Relaxed point defects in BP (F-43m)

Each is one defect in a periodic cell, named by the atoms that it adds and removes. Nearby atoms may have rearranged, and its site needn't be the most stable one. Unless it was free, the lattice is the bulk crystal's, which may come from another functional.

One interstitial H atom (B27HP27, charge +1), loosely relaxed in r2SCAN+rVV10:
55
Lattice="-6.7969 0 6.7969 0 6.7969 6.7969 -6.7969 6.7969 0" pbc="T T T"
B -2.234 4.502 2.297
B -6.816 9.084 2.308
B -4.473 6.739 2.354
P -3.403 3.387 3.389
P -5.693 5.65 3.375
P -7.949 7.928 3.392
B -2.272 2.268 4.537
B -4.531 4.542 4.508
B -6.8 6.805 4.517
B -6.799 11.334 4.541
P -5.679 3.424 5.617
P -7.933 5.667 5.633
P -3.408 5.672 5.642
P -10.209 7.928 5.649
P -5.669 7.932 5.646
P -7.936 10.199 5.657
B -4.549 2.308 6.758
B -6.798 4.543 6.776
B -2.279 4.538 6.782
B -9.056 6.795 6.786
B -4.537 6.801 6.784
B -6.801 9.063 6.785
B -4.533 11.319 6.789
P -12.586 8.05 7.834
P -7.929 3.397 7.89
P -10.122 5.584 7.9
P -5.67 5.671 7.908
H -11.361 6.996 7.919
P -7.931 7.93 7.91
P -3.407 7.934 7.909
P -10.211 10.209 7.908
P -5.669 10.192 7.91
P -7.948 12.469 7.908
B -9.071 9.068 9.033
B -6.811 11.329 9.031
B -4.541 4.542 9.051
B -6.801 6.799 9.051
B -2.277 6.804 9.051
B -4.536 9.063 9.051
P -7.918 5.668 10.19
P -5.671 7.933 10.173
P -10.181 7.952 10.187
P -12.459 10.215 10.193
P -7.943 10.202 10.161
P -10.205 12.469 10.177
B -9.069 6.795 11.314
B -4.54 6.803 11.317
B -11.337 9.065 11.32
B -6.808 9.073 11.301
B -9.069 11.333 11.308
P -7.95 7.943 12.42
P -10.198 10.196 12.433
P -12.459 12.473 12.452
B -6.836 6.807 13.563
B -9.074 9.062 13.576

One interstitial H atom (B64HP64, charge -1), relaxed in r2SCAN+rVV10:
129
Lattice="-9.0626 0 9.0626 0 9.0626 9.0626 -9.0626 9.0626 0" pbc="T T T"
B -6.799 6.793 0.024
B -4.53 6.795 2.265
P -3.399 3.399 3.396
P -5.665 5.665 3.397
P -7.93 7.931 3.397
P -10.196 10.198 3.396
B -4.531 4.529 4.53
B -6.797 6.795 4.53
B -9.062 9.061 4.53
B -11.327 11.328 4.534
B -9.053 13.597 4.544
P -5.665 3.4 5.662
P -7.931 5.663 5.662
P -3.399 5.666 5.663
P -10.195 7.93 5.662
P -5.663 7.932 5.662
P -12.463 10.195 5.662
P -7.928 10.198 5.662
P -10.192 12.466 5.664
B -6.795 0.022 6.798
B -4.529 2.266 6.796
B -6.798 4.528 6.796
B -2.268 4.529 6.797
B -13.566 6.795 6.793
B -9.062 6.793 6.796
B -4.531 6.796 6.797
B -0.026 6.792 6.8
B -11.326 9.062 6.795
B -6.795 9.061 6.796
B -9.063 11.324 6.797
B -6.798 13.564 6.797
P -7.931 3.397 7.93
P -10.196 5.664 7.929
P -5.665 5.665 7.929
P -12.455 7.933 7.927
P -7.929 7.931 7.929
P -3.397 7.932 7.93
P -14.727 10.204 7.928
P -10.197 10.198 7.928
P -5.663 10.199 7.929
P -12.46 12.461 7.928
P -7.931 12.457 7.928
P -10.204 14.729 7.931
B -9.062 4.529 9.061
B -11.327 6.796 9.062
B -6.796 6.795 9.062
B -13.597 9.059 9.059
B -9.062 9.061 9.061
B -4.531 9.061 9.061
B -15.858 11.325 9.064
B -11.328 11.326 9.062
B -6.799 11.326 9.063
B -13.593 13.591 9.062
B -9.061 13.595 9.061
B -11.329 15.857 9.064
B -9.058 18.114 9.062
P -10.196 3.398 10.194
P -12.464 5.665 10.191
P -7.93 5.665 10.196
P -14.73 7.93 10.2
P -10.196 7.93 10.195
P -5.663 7.931 10.196
P -16.996 10.194 10.193
P -12.463 10.195 10.194
P -7.927 10.196 10.195
P -3.397 10.198 10.195
P -14.729 12.461 10.195
P -10.194 12.463 10.195
P -5.663 12.465 10.191
P -12.46 14.73 10.196
P -7.93 14.731 10.203
P -10.194 16.998 10.193
B -11.326 4.534 11.327
B -9.062 6.797 11.327
B -15.859 9.063 11.327
B -11.327 9.061 11.327
B -6.797 9.062 11.327
B -18.119 11.33 11.329
B -13.594 11.326 11.327
B -9.062 11.325 11.327
B -4.536 11.325 11.327
B -15.857 13.59 11.326
B -11.328 13.592 11.327
B -6.798 13.59 11.327
B -13.591 15.855 11.327
B -9.065 15.857 11.328
B -11.329 18.119 11.328
P -10.189 5.665 12.466
P -12.46 7.929 12.46
P -7.927 7.931 12.457
P -14.729 10.197 12.46
P -10.194 10.196 12.463
P -5.661 10.191 12.466
P -16.993 12.469 12.467
P -12.461 12.462 12.461
P -7.927 12.461 12.46
P -14.726 14.73 12.455
P -10.197 14.731 12.459
P -12.465 16.997 12.464
B -11.327 6.796 13.592
B -6.793 6.794 13.566
B -13.592 9.062 13.591
B -9.06 9.059 13.597
B -15.856 11.327 13.591
B -11.327 11.325 13.595
B -6.798 11.325 13.591
B -13.593 13.593 13.593
B -9.064 13.59 13.591
B -11.328 15.856 13.59
B -13.593 18.117 13.598
P -10.199 7.93 14.73
P -12.461 10.197 14.73
P -7.927 10.201 14.729
P -14.729 12.46 14.728
P -10.195 12.461 14.73
P -12.455 14.731 14.726
P -14.749 16.967 14.749
P -16.963 14.753 14.754
B -11.327 9.063 15.858
B -13.592 11.328 15.856
B -9.064 11.324 15.858
B -11.329 13.589 15.857
H -15.864 15.886 15.851
P -10.19 10.19 16.997
P -12.468 12.469 16.995
P -14.751 14.751 16.965
P -16.971 16.968 16.97
B -11.329 11.327 18.117
B -13.606 13.601 18.115
